Relaxed structures from a DFT study of the reaction Si-CH3 + HF → Si-F + CH4 of one molecule with one Si-CH3 bond in organosilicate glass (SiCOH) with two methyl groups to three Si (modelled as Si27C18O45H54)

They can include metastable forms, forms that only their symmetry keeps from distorting, and reference structures, such as a clean host or a free molecule. Many lattices were held, and may come from another functional. Learned potentials proposed many of the starting structures, and made any amorphous part.

A cell of the film after the gas was taken out (18 C, 54 H, 45 O and 27 Si atoms), relaxed in r2SCAN+rVV10:
144
Lattice="12.0142 -0.9735 0.2358 -0.9962 12.2226 0.3549 0.2379 0.334 12.0871" pbc="T T T"
H 6.128 2.762 0.274
O 0.564 6.06 0.328
H 3.576 1.586 0.531
Si 2.059 5.493 0.573
H 7.802 2.481 0.782
O 4.139 8.741 0.945
Si 11.243 5.41 1.433
H 9.968 9.719 1.365
H 9.187 11.292 1.575
O 7.995 6.012 1.807
H -0.42 8.729 1.93
C 9.736 10.504 2.093
O 10.79 4.069 2.237
O 2.332 5.373 2.156
H 11.395 1.019 2.402
O 5.804 7.322 2.413
C -0.52 7.749 2.406
Si 4.66 8.465 2.437
H 10.677 10.935 2.446
H 9.678 1.349 2.617
Si 7.309 6.993 2.878
H 1.63 9.777 2.933
H 0.369 7.573 3.022
O 8.143 8.36 3.03
O 5.239 9.851 3.038
C 10.655 1.407 3.108
H 3.397 2.744 3.346
H 10.64 6.817 3.326
H 7.384 3.641 3.423
O 3.459 7.951 3.384
H 0.749 11.231 3.43
Si 8.76 9.794 3.481
Si 11.047 3.147 3.557
Si 2.101 4.823 3.668
C 1.545 10.537 3.715
H 2.487 11.095 3.733
H 7.668 1.924 3.778
O 0.584 4.268 3.79
H 5.773 0.304 3.883
O 7.524 10.761 3.948
H 10.633 0.751 3.984
C 3.405 3.586 4.045
H 4.376 4.09 3.954
H 1.094 2 4.1
C 7.422 2.894 4.223
O 7.289 6.188 4.274
Si 5.991 10.401 4.377
H 0.636 0.347 4.538
H 6.422 2.813 4.662
O 2.249 6.071 4.711
H 2.287 0.908 4.835
C 1.237 1.213 4.838
O 10.111 3.656 4.782
O 9.712 9.55 4.776
Si 3.108 7.42 4.875
C 5.079 11.849 5.042
H 3.318 3.2 5.064
Si 1.197 9.75 5.346
H 6.672 0.194 5.406
O -0.275 9.058 5.37
Si 8.673 3.362 5.494
O 6.057 9.199 5.481
O 2.267 8.56 5.644
H 4.173 11.505 5.556
Si 7.97 6.244 5.743
O 4.452 7.137 5.739
O 9.353 7.068 5.67
Si 10.186 8.44 5.849
O 8.234 4.745 6.254
Si 0.673 1.702 6.517
Si 5.643 7.98 6.456
O 1.299 10.832 6.542
H 7.781 11.29 6.514
O 8.793 2.201 6.61
O 11.08 0.926 6.723
H 5.482 4.638 6.711
O 6.913 7 6.709
O 1.37 3.083 7.048
H 3.937 4.01 7.296
H 1.182 6.195 7.267
O 9.983 9.049 7.327
Si 9.596 1.012 7.381
H 5.396 3.016 7.406
C 5.01 4.039 7.495
O 1.048 0.505 7.56
C 7.739 11.625 7.555
H 2.839 5.843 7.763
O 5.202 8.513 7.916
H 6.691 11.665 7.87
H 4.071 0.178 8.045
Si 0.914 11.355 8.041
C 1.792 5.752 8.062
H 11.125 6.347 8.233
H 8.252 10.865 8.152
Si 1.234 4.027 8.377
Si 10.503 8.642 8.828
O -0.019 10.246 8.788
C 2.483 11.654 8.944
O 9.704 1.383 8.962
H 1.644 6.351 8.969
H 9.52 6.4 8.962
C 10.533 6.816 9.027
H 3.083 10.743 9.032
O 11.69 3.12 9.053
Si 5.449 4.667 9.171
O 5.342 6.284 9.302
Si 5.562 7.874 9.376
O 6.959 4.162 9.48
O 2.078 3.3 9.569
O 7.09 8.234 9.753
Si 10.466 2.479 9.898
O 9.48 9.367 9.862
H 2.29 12.048 9.944
H 10.958 6.503 9.986
O 9.44 3.687 10.233
O 4.492 4.045 10.331
O 4.571 8.564 10.448
H 7.002 11.196 10.54
H 1.497 9.082 10.604
Si 8.134 9.038 10.711
Si 3.088 3.414 10.832
Si 7.954 4.053 10.753
H 4.065 1.161 11.044
H 11.695 0.818 11.229
C 11.056 1.681 11.447
O 7.996 5.545 11.4
C 7.406 10.593 11.361
C 2.032 9.358 11.517
H 2.22 10.435 11.489
C 3.373 1.776 11.626
H 7.321 1.819 11.587
Si 3.604 8.439 11.742
H 2.438 1.221 11.754
O 8.567 8.055 11.94
H 8.17 11.195 11.861
H 10.209 1.336 12.049
C 7.366 2.831 12.004
O 2.435 4.389 11.959
O 3.359 6.854 12.014
H 11.629 2.394 12.051
H 6.596 10.392 12.07
O 10.362 6.141 12.412
Si 8.794 6.521 12.383
H 1.371 9.16 12.366

A cell of the film with the gas or its products, at a minimum along the reaction's path (18 C, 1 F, 55 H, 45 O and 27 Si atoms), relaxed in r2SCAN+rVV10:
146
Lattice="12.579 0.0609 0.2249 0.062 11.8359 0.0011 0.2299 -0.0009 12.4264" pbc="T T T"
O 0.935 9.636 0.17
C 11.446 2.855 0.295
H 7.35 8.227 0.321
O 8.159 11.225 0.308
O 12.005 0.093 0.389
H 2.881 4.28 0.374
C 6.49 8.9 0.408
Si 2.491 9.238 0.412
Si 4.346 11.778 0.49
H 9.018 6.006 0.656
O 3.314 10.583 0.797
O 3.668 1.343 1.015
Si 2.196 2.026 1.007
H 5.728 8.402 1.016
H 6.025 6.18 1.122
C 10.805 9.464 1.092
Si 12.309 10.501 1.113
C 2.367 3.832 1.23
Si 6.997 10.49 1.183
H 1.392 4.317 1.342
H 5.5 4.496 1.282
H 10.65 6.266 1.294
O 5.733 11.518 1.272
H 11.632 2.985 1.367
H 9.933 10.024 1.432
H 9.872 4.688 1.474
C 9.695 5.767 1.484
H 2.189 7.077 1.566
C 5.421 5.495 1.725
H 4.38 5.814 1.653
H 10.936 8.588 1.735
C 2.62 8.053 1.817
H 2.957 4.035 2.125
H 3.654 7.899 2.139
O 1.272 1.393 2.173
O 0.192 10.809 2.421
H 9.045 1.856 2.48
H 2.071 8.453 2.676
O 7.575 10.258 2.685
O 8.472 7.801 3.043
Si 0.453 0.388 3.127
Si 8.962 6.256 3.095
O 7.676 5.299 3.417
C 8.865 1.697 3.55
Si 6.046 5.432 3.451
H 8.463 0.686 3.662
O 11.657 1.191 3.762
H 2.851 5.318 3.753
Si 8.162 9.222 3.789
H 10.48 10.041 3.823
H 8.1 2.415 3.864
H 1.091 5.12 3.898
O 5.436 4.134 4.215
O 10.043 6.064 4.309
O 5.65 6.762 4.322
O 1.358 0.082 4.434
Si 10.425 1.959 4.476
O 10.793 3.554 4.533
C 2.016 5.292 4.457
C 9.696 9.864 4.566
H 1.956 6.28 4.925
O 7.007 8.948 4.921
H 4.968 1.247 5.084
H 9.533 10.792 5.12
O 1.835 2.53 5.231
H 10.072 9.113 5.271
Si 10.319 4.867 5.362
H 6.655 1.603 5.485
Si 6.36 7.592 5.527
Si 1.566 1.014 5.733
Si 2.26 4.011 5.748
C 5.616 1.787 5.781
Si 5.293 3.588 5.752
O 10.327 1.444 6.029
O 8.987 4.511 6.22
O 7.554 6.696 6.17
O 3.789 3.965 6.294
O 11.51 5.314 6.377
H 7.417 11.09 6.431
O 2.788 0.496 6.639
O 0.231 0.944 6.625
O 6.364 4.376 6.693
O 5.289 7.902 6.687
H 5.474 1.361 6.777
Si 7.71 5.253 6.919
O 1.275 4.383 7.039
H 12.463 7.95 7.044
H 11.462 9.41 7.101
O 4.121 10.152 7.228
H 8.377 0.38 7.346
Si 11.36 1.544 7.271
H 1.835 5.93 7.328
F 2.108 6.844 7.323
H 8.843 10.496 7.299
C 8.014 11.209 7.341
Si 12.236 4.539 7.62
O 11.541 3.079 7.748
C 11.947 8.641 7.714
Si 2.944 11.133 7.728
O 1.547 10.345 7.769
Si 4.893 8.895 7.894
H 11.159 8.097 8.244
O 10.799 0.614 8.46
Si 0.511 9.444 8.639
C 7.988 5.495 8.719
O 6.218 9.444 8.651
H 4.137 2.829 8.806
Si 6.964 10.889 8.803
O 5.808 0.259 8.938
H 8.801 6.208 8.89
O 3.965 8.155 8.971
H 8.241 4.554 9.219
C 12.083 5.391 9.234
H 7.086 5.901 9.189
O 3.281 11.727 9.197
H 12.591 6.358 9.262
H 2.559 5.462 9.546
H 11.03 5.538 9.495
O 1.367 8.469 9.617
Si 4.513 0.651 9.845
C 4.256 2.47 9.835
O 12.183 10.505 9.783
Si 11.351 0.077 9.892
H 12.531 4.749 10
H 7.921 2.068 10.087
Si 2.814 7.875 10.077
O 7.808 10.82 10.191
H 5.099 3.008 10.282
H 3.345 2.728 10.382
C 2.725 6.071 10.438
O 12.356 1.221 10.467
H 3.674 5.754 10.885
O 10.164 11.735 10.886
C 7.918 1.709 11.122
H 1.927 5.856 11.158
Si 8.584 11.803 11.228
O 4.786 0.047 11.327
O 3.285 8.638 11.442
H 6.895 1.786 11.505
H 8.545 2.38 11.718
H 6.308 9.055 11.831
Si 12.664 1.452 12.049
O 1.682 1.675 12.013
H 11.899 3.8 12.217
H 10.834 9.119 12.498
H 10.608 2.651 12.59

A cell of the film with the gas or its products, at a minimum along the reaction's path (18 C, 1 F, 55 H, 45 O and 27 Si atoms), relaxed in r2SCAN+rVV10:
146
Lattice="12.579 0.0609 0.2249 0.062 11.8359 0.0011 0.2299 -0.0009 12.4264" pbc="T T T"
C 11.413 2.699 0.249
H 7.425 8.221 0.285
C 6.551 8.878 0.348
O 0.928 9.44 0.32
O 8.133 11.252 0.286
H 2.923 4.259 0.422
O 12.192 11.803 0.357
Si 2.52 9.159 0.467
Si 4.332 11.765 0.477
H 9.001 5.913 0.718
O 3.264 10.584 0.691
H 5.773 8.359 0.917
O 3.665 1.316 1.048
Si 2.196 2.009 1.026
H 6.028 6.194 1.139
C 10.775 9.461 1.144
Si 12.332 10.419 1.177
Si 6.997 10.471 1.157
H 11.622 2.872 1.311
C 2.364 3.817 1.252
H 1.383 4.301 1.303
H 5.527 4.503 1.295
O 5.697 11.446 1.274
H 10.621 6.248 1.351
H 9.93 10.076 1.457
H 9.897 4.651 1.579
C 9.683 5.724 1.554
H 4.376 5.801 1.637
C 5.421 5.503 1.731
H 2.375 7.096 1.802
H 10.841 8.589 1.801
C 2.809 8.092 1.938
O 1.257 1.368 2.176
H 2.898 4.031 2.181
H 3.868 7.976 2.186
H 8.984 1.924 2.539
O 0.169 10.802 2.477
O 7.574 10.239 2.661
H 2.321 8.55 2.806
O 8.433 7.782 3.079
Si 0.422 0.399 3.154
Si 8.932 6.239 3.15
O 7.635 5.297 3.473
Si 6.007 5.441 3.469
C 8.83 1.715 3.604
H 8.447 0.693 3.679
O 11.625 1.226 3.745
H 0.977 4.886 3.817
Si 8.136 9.221 3.793
H 2.63 5.533 3.875
H 10.476 9.969 3.865
H 8.059 2.404 3.964
O 5.359 4.166 4.232
O 5.61 6.78 4.339
O 9.999 6.069 4.376
O 1.298 0.115 4.485
Si 10.404 1.966 4.512
C 1.749 5.292 4.479
O 10.752 3.563 4.61
C 9.664 9.854 4.588
H 1.382 6.224 4.912
O 6.961 8.981 4.923
H 9.515 10.812 5.09
H 4.871 1.318 5.153
O 1.914 2.562 5.182
H 9.989 9.127 5.341
Si 10.261 4.872 5.437
H 6.553 1.705 5.544
Si 6.324 7.623 5.527
Si 1.566 1.092 5.745
C 5.512 1.872 5.843
Si 5.181 3.671 5.785
Si 2.147 4.067 5.794
O 10.335 1.41 6.049
O 8.891 4.526 6.243
O 7.497 6.754 6.227
O 3.697 4.116 6.305
H 7.45 11.239 6.395
O 11.414 5.318 6.486
H 3.627 7.158 6.602
O 2.778 0.545 6.654
O 0.252 1.108 6.67
O 6.264 4.464 6.716
O 5.186 7.935 6.662
H 5.384 1.451 6.842
F 2.712 6.965 6.77
H 0.196 7.75 6.812
H 11.733 9.23 6.873
Si 7.637 5.29 6.953
O 1.142 4.212 7.076
O 4.114 10.213 7.25
H 8.92 10.729 7.249
H 8.331 0.574 7.332
Si 11.335 1.562 7.316
C 8.042 11.377 7.306
C 12.151 8.517 7.593
Si 12.161 4.506 7.703
O 1.538 10.412 7.802
Si 2.934 11.199 7.751
O 11.359 3.086 7.855
Si 4.923 8.98 7.899
H 11.319 7.966 8.04
O 10.825 0.54 8.457
O 6.316 9.496 8.522
Si 0.55 9.398 8.601
H 4.123 2.871 8.811
C 7.929 5.519 8.753
Si 7.013 10.962 8.755
O 5.814 0.281 8.932
H 8.759 6.213 8.92
O 4.062 8.246 9.031
H 8.169 4.571 9.245
H 2.599 5.552 9.213
H 7.04 5.941 9.234
O 3.29 11.779 9.219
C 12.064 5.374 9.315
H 12.606 6.322 9.318
H 11.025 5.559 9.606
O 1.446 8.453 9.573
O 12.118 10.362 9.737
C 4.29 2.516 9.835
Si 4.534 0.696 9.85
Si 11.439 11.817 9.879
H 8.043 2.075 10.028
H 12.516 4.728 10.076
Si 2.871 7.839 10.066
O 7.846 10.847 10.145
H 5.153 3.053 10.24
C 2.807 6.007 10.187
O 12.445 1.074 10.439
H 3.403 2.781 10.419
H 3.774 5.628 10.537
H 2.04 5.678 10.895
O 10.205 11.699 10.908
C 7.988 1.726 11.066
Si 8.617 11.81 11.208
O 4.826 0.095 11.329
H 6.952 1.821 11.403
O 3.264 8.483 11.509
H 8.598 2.396 11.68
H 6.406 9.043 11.759
Si 12.715 1.348 12.023
O 1.71 1.665 12.014
H 11.785 3.641 12.139
H 10.589 2.414 12.587
H 10.807 9.113 12.55

A cell of the film with the gas or its products, at a minimum along the reaction's path (18 C, 1 F, 55 H, 45 O and 27 Si atoms), relaxed in r2SCAN+rVV10:
146
Lattice="12.579 0.0609 0.2249 0.062 11.8359 0.0011 0.2299 -0.0009 12.4264" pbc="T T T"
H 7.501 8.252 0.234
O 1.044 9.545 0.249
O 8.267 11.242 0.209
H 10.496 2.613 0.315
C 6.626 8.904 0.333
O 12.245 11.866 0.291
H 2.995 4.323 0.367
Si 2.627 9.209 0.36
Si 4.436 11.79 0.406
C 11.569 2.786 0.451
H 9.212 6.077 0.641
O 3.413 10.586 0.708
O 3.775 1.346 0.971
Si 2.317 2.055 0.976
H 6.267 6.178 1.007
H 5.887 8.39 0.955
C 10.896 9.487 1.089
Si 7.108 10.512 1.088
Si 12.425 10.487 1.114
C 2.509 3.857 1.23
H 5.767 4.485 1.172
O 5.835 11.526 1.16
H 10.822 6.346 1.318
H 1.538 4.34 1.384
H 10.033 10.082 1.39
H 11.775 2.803 1.526
H 10.05 4.763 1.478
H 4.608 5.786 1.473
C 9.867 5.841 1.486
H 2.465 7.026 1.492
C 5.651 5.49 1.594
C 2.882 8.01 1.734
H 10.987 8.629 1.76
H 3.934 7.882 2.003
O 1.383 1.415 2.131
H 3.127 4.037 2.113
O 0.241 10.879 2.419
H 9.14 1.94 2.469
H 2.365 8.38 2.627
O 7.686 10.324 2.595
O 8.546 7.859 2.982
Si 0.53 0.462 3.104
Si 9.09 6.334 3.073
Si 6.194 5.453 3.349
O 7.828 5.344 3.4
C 8.966 1.771 3.538
H 8.598 0.747 3.645
O 11.762 1.328 3.728
H 3.034 5.45 3.721
Si 8.227 9.284 3.715
H 10.551 10.063 3.811
H 8.18 2.464 3.853
H 1.281 5.405 4.012
O 5.565 4.144 4.08
O 5.732 6.783 4.196
O 10.159 6.216 4.309
O 1.421 0.166 4.422
Si 10.523 2.086 4.451
O 10.829 3.693 4.49
C 2.263 5.45 4.494
C 9.745 9.911 4.535
O 7.021 9.024 4.798
H 5.054 1.27 4.966
H 2.337 6.408 5.022
O 2.119 2.619 5.075
H 9.587 10.849 5.072
H 6.762 1.55 5.331
H 10.086 9.161 5.258
Si 10.476 5.024 5.351
Si 6.411 7.648 5.397
C 5.741 1.782 5.646
Si 5.481 3.594 5.622
Si 1.723 1.159 5.658
Si 2.494 4.085 5.701
O 10.466 1.614 6.017
O 7.63 6.787 6.028
O 4.024 4.022 6.243
O 11.79 5.417 6.232
O 9.239 4.77 6.369
H 7.517 11.134 6.354
O 6.625 4.349 6.489
O 2.911 0.579 6.576
O 0.403 1.241 6.573
H 5.597 1.369 6.647
O 5.334 7.94 6.562
Si 7.808 5.391 6.858
O 1.478 4.313 6.971
H 12.576 8.002 6.987
H 11.445 9.359 7.064
O 4.144 10.168 7.132
Si 11.51 1.746 7.248
H 8.902 10.487 7.249
H 8.488 0.382 7.309
C 8.094 11.225 7.279
Si 12.49 4.633 7.468
O 1.568 10.453 7.631
Si 2.999 11.188 7.633
C 12.028 8.657 7.67
O 11.649 3.284 7.759
Si 4.937 8.919 7.786
H 11.333 8.036 8.245
O 10.965 0.775 8.405
Si 0.569 9.545 8.544
O 6.251 9.474 8.557
H 4.204 2.853 8.708
C 7.674 5.752 8.653
Si 7.014 10.914 8.722
O 5.857 0.283 8.846
F 12.417 5.558 8.75
H 6.703 6.239 8.805
O 4.001 8.13 8.83
H 8.449 6.432 9.017
O 3.336 11.729 9.123
H 7.69 4.846 9.262
H 2.422 5.586 9.318
H 9.963 4.734 9.446
O 1.464 8.586 9.496
C 4.292 2.491 9.739
O 12.264 10.609 9.7
Si 11.448 0.188 9.839
Si 4.563 0.675 9.759
Si 2.862 7.911 9.977
H 8.007 2.166 10.073
O 7.859 10.848 10.11
H 5.117 3.032 10.215
H 3.363 2.74 10.26
C 2.659 6.106 10.252
H 10.727 3.484 10.434
O 12.43 1.317 10.476
C 10.248 4.463 10.459
H 3.588 5.679 10.647
H 10.949 5.204 10.843
O 10.221 11.817 10.771
H 1.853 5.898 10.963
C 7.941 1.732 11.077
H 9.362 4.43 11.095
Si 8.645 11.841 11.134
O 4.845 0.079 11.241
O 3.36 8.643 11.347
H 6.897 1.767 11.403
H 8.521 2.365 11.756
H 6.426 9.047 11.762
O 1.797 1.719 11.982
Si 12.781 1.46 12.059
H 12.031 3.77 12.466
H 10.939 9.116 12.502

A cell of the film after the reaction, with the volatile product taken out (17 C, 1 F, 51 H, 45 O and 27 Si atoms), relaxed in r2SCAN+rVV10:
141
Lattice="12.579 0.0609 0.2249 0.062 11.8359 0.0011 0.2299 -0.0009 12.4264" pbc="T T T"
O 1.041 10.013 0.045
H 3.079 4.193 0.206
Si 2.5 9.329 0.275
O 8.304 11.207 0.291
H 7.411 8.24 0.397
O 11.904 0.295 0.492
H 11.676 3.352 0.521
C 6.565 8.931 0.474
Si 4.448 11.786 0.498
H 9.091 5.999 0.624
O 3.549 10.473 0.744
H 1.461 4.319 0.922
Si 2.233 2.004 0.96
C 2.434 3.825 1.007
O 3.67 1.263 1.117
H 5.804 8.476 1.116
C 10.986 9.489 1.109
Si 12.373 10.682 1.116
H 6.006 6.193 1.161
H 10.721 6.323 1.232
Si 7.113 10.54 1.183
O 5.872 11.599 1.236
H 1.848 7.171 1.29
H 5.564 4.488 1.363
H 9.979 4.736 1.489
C 9.78 5.812 1.455
H 10.067 9.952 1.469
C 2.42 8.052 1.601
H 11.223 8.631 1.746
C 5.461 5.489 1.798
H 4.404 5.759 1.767
H 3.423 7.722 1.889
H 2.874 4.112 1.965
O 1.241 1.572 2.165
O 0.296 10.937 2.423
H 9.037 1.811 2.534
H 1.945 8.469 2.497
O 7.698 10.355 2.689
O 8.565 7.888 2.998
Si 0.489 0.53 3.136
Si 9.055 6.344 3.056
O 7.781 5.385 3.412
Si 6.151 5.483 3.499
C 8.87 1.737 3.615
H 8.464 0.741 3.807
O 11.663 1.246 3.803
H 2.944 5.342 3.764
Si 8.274 9.297 3.776
H 8.113 2.481 3.885
H 10.608 10.083 3.858
H 1.24 5.575 4.207
O 5.589 4.204 4.327
O 10.145 6.187 4.271
O 5.759 6.833 4.337
O 1.42 0.268 4.436
O 10.812 3.654 4.439
Si 10.447 2.059 4.49
C 2.259 5.502 4.601
C 9.805 9.912 4.581
O 7.112 9.029 4.898
H 2.525 6.464 5.053
H 9.639 10.838 5.138
H 5.146 1.346 5.215
O 2.022 2.707 5.207
Si 10.406 4.967 5.297
H 10.15 9.153 5.293
Si 6.458 7.691 5.527
Si 1.662 1.215 5.722
H 6.82 1.715 5.663
Si 2.419 4.159 5.843
C 5.772 1.892 5.927
Si 5.439 3.69 5.875
O 10.384 1.661 6.079
O 9.1 4.65 6.199
O 7.641 6.823 6.223
O 11.653 5.359 6.27
H 12.242 9.125 6.317
O 3.938 4.072 6.417
H 0.715 7.72 6.549
H 7.457 11.09 6.457
O 2.856 0.65 6.642
O 0.317 1.222 6.608
O 5.348 8.042 6.636
O 6.507 4.497 6.806
H 5.607 1.469 6.92
Si 7.856 5.384 6.967
O 1.366 4.416 7.084
C 12.522 8.464 7.144
O 4.129 10.258 7.214
Si 11.433 1.74 7.308
H 8.806 10.335 7.321
H 8.521 0.253 7.396
H 11.65 7.865 7.416
C 8.056 11.131 7.372
Si 12.356 4.645 7.542
Si 2.991 11.284 7.727
O 1.57 10.544 7.775
O 11.587 3.262 7.869
Si 4.881 8.979 7.86
Si 0.557 9.401 8.33
O 10.877 0.77 8.461
C 8.248 5.615 8.745
O 6.145 9.502 8.728
H 4.279 2.952 8.816
F 12.172 5.573 8.814
O 3.881 8.14 8.798
Si 6.987 10.901 8.84
H 9.157 6.212 8.875
O 5.903 0.333 8.966
O 3.306 0.018 9.19
H 8.407 4.649 9.237
H 7.428 6.129 9.258
O 11.888 10.237 9.262
H 2.364 5.557 9.352
O 1.327 8.496 9.435
Si 11.466 11.722 9.72
C 4.374 2.579 9.842
Si 4.601 0.756 9.854
Si 2.752 7.902 9.947
H 8.244 2.095 10.095
O 7.844 10.805 10.216
H 5.213 3.102 10.312
C 2.61 6.099 10.271
O 12.666 0.669 10.373
H 3.454 2.844 10.372
H 3.556 5.703 10.654
O 10.276 11.608 10.794
H 1.825 5.889 11.006
C 8.126 1.691 11.106
Si 8.714 11.761 11.203
O 4.847 0.162 11.341
H 12.376 3.691 11.27
O 3.217 8.706 11.283
H 7.075 1.788 11.395
H 10.856 2.857 11.608
H 8.714 2.306 11.796
Si 12.783 1.341 11.852
C 11.899 2.954 11.926
H 6.368 9.061 11.899
O 1.785 1.502 11.98
H 11.032 9.128 12.517

A cell of the film after the reaction, with the volatile product taken out (17 C, 1 F, 51 H, 45 O and 27 Si atoms), relaxed in r2SCAN+rVV10:
141
Lattice="12.579 0.0609 0.2249 0.062 11.8359 0.0011 0.2299 -0.0009 12.4264" pbc="T T T"
O 1.063 10.037 0.022
H 3.124 4.196 0.222
Si 2.506 9.327 0.275
O 8.315 11.228 0.296
H 7.434 8.261 0.37
O 11.917 0.309 0.483
C 6.583 8.942 0.47
Si 4.452 11.781 0.502
H 11.743 3.378 0.627
H 9.084 6.03 0.617
O 3.57 10.456 0.745
Si 2.247 2.019 0.972
C 2.483 3.835 1.03
H 1.518 4.349 0.961
O 3.667 1.249 1.132
H 5.839 8.475 1.122
C 11.01 9.5 1.09
Si 12.394 10.696 1.099
H 6.038 6.22 1.168
H 10.722 6.34 1.21
Si 7.125 10.552 1.183
O 5.88 11.606 1.233
H 1.783 7.2 1.306
H 5.591 4.517 1.358
C 9.781 5.833 1.439
H 9.973 4.756 1.463
H 10.093 9.953 1.471
C 2.383 8.064 1.612
H 11.258 8.632 1.71
C 5.486 5.515 1.797
H 4.43 5.788 1.758
H 3.373 7.704 1.905
H 2.942 4.106 1.984
O 1.241 1.596 2.168
O 0.323 10.945 2.406
H 9.054 1.832 2.517
H 1.92 8.504 2.502
O 7.705 10.364 2.69
O 8.586 7.902 3.006
Si 0.503 0.535 3.13
Si 9.074 6.358 3.052
O 7.8 5.4 3.415
Si 6.17 5.499 3.501
C 8.883 1.753 3.597
H 8.472 0.758 3.783
O 11.67 1.231 3.802
H 2.98 5.37 3.781
Si 8.287 9.312 3.778
H 8.129 2.499 3.869
H 10.615 10.118 3.853
H 1.255 5.532 4.17
O 5.607 4.217 4.324
O 10.175 6.19 4.255
O 5.778 6.845 4.346
O 1.442 0.271 4.425
O 10.841 3.654 4.425
Si 10.459 2.062 4.478
C 2.263 5.5 4.596
C 9.817 9.934 4.579
O 7.13 9.042 4.904
H 2.474 6.472 5.057
H 9.648 10.853 5.146
H 5.152 1.363 5.216
O 2.063 2.703 5.204
Si 10.432 4.968 5.281
H 10.171 9.17 5.28
Si 6.481 7.701 5.534
Si 1.682 1.215 5.713
H 6.828 1.725 5.662
Si 2.437 4.161 5.841
C 5.782 1.907 5.927
Si 5.457 3.706 5.874
O 10.387 1.667 6.067
O 9.118 4.652 6.174
O 7.669 6.834 6.22
O 11.672 5.358 6.265
O 3.957 4.096 6.417
H 12.093 9.177 6.424
H 7.451 11.107 6.462
O 2.861 0.64 6.645
O 0.326 1.235 6.582
H 0.602 7.77 6.553
O 5.376 8.048 6.649
O 6.53 4.511 6.801
H 5.615 1.487 6.921
Si 7.886 5.39 6.955
O 1.379 4.404 7.08
C 12.433 8.5 7.215
O 4.121 10.243 7.224
Si 11.442 1.741 7.291
H 8.802 10.356 7.326
H 8.516 0.274 7.397
C 8.051 11.152 7.377
Si 12.369 4.639 7.537
H 11.585 7.889 7.535
Si 2.986 11.275 7.731
O 1.56 10.544 7.776
O 11.592 3.26 7.862
Si 4.894 8.978 7.873
O 10.894 0.754 8.433
Si 0.55 9.418 8.374
C 8.304 5.614 8.728
O 6.15 9.52 8.741
H 4.258 2.951 8.814
F 12.189 5.567 8.81
H 9.207 6.223 8.843
O 3.906 8.125 8.812
Si 6.986 10.923 8.847
O 5.894 0.349 8.97
H 8.489 4.649 9.211
O 3.361 11.844 9.197
H 2.385 5.545 9.342
H 7.487 6.114 9.259
O 1.348 8.494 9.441
O 11.927 10.274 9.361
Si 11.473 11.772 9.739
C 4.344 2.58 9.841
Si 4.588 0.76 9.857
Si 2.768 7.888 9.952
H 8.178 2.13 10.118
O 7.848 10.837 10.221
H 5.174 3.11 10.319
C 2.615 6.085 10.266
O 12.649 0.774 10.373
H 3.416 2.839 10.361
H 3.554 5.685 10.665
O 10.268 11.686 10.797
H 1.817 5.875 10.986
C 8.087 1.721 11.131
Si 8.706 11.801 11.212
O 4.84 0.17 11.345
O 3.23 8.681 11.296
H 7.04 1.801 11.439
H 12.342 3.754 11.359
H 8.677 2.345 11.81
H 10.846 2.909 11.769
Si 12.786 1.392 11.874
H 6.365 9.075 11.905
O 1.794 1.539 11.986
C 11.906 3.002 12.025
H 11.043 9.155 12.496
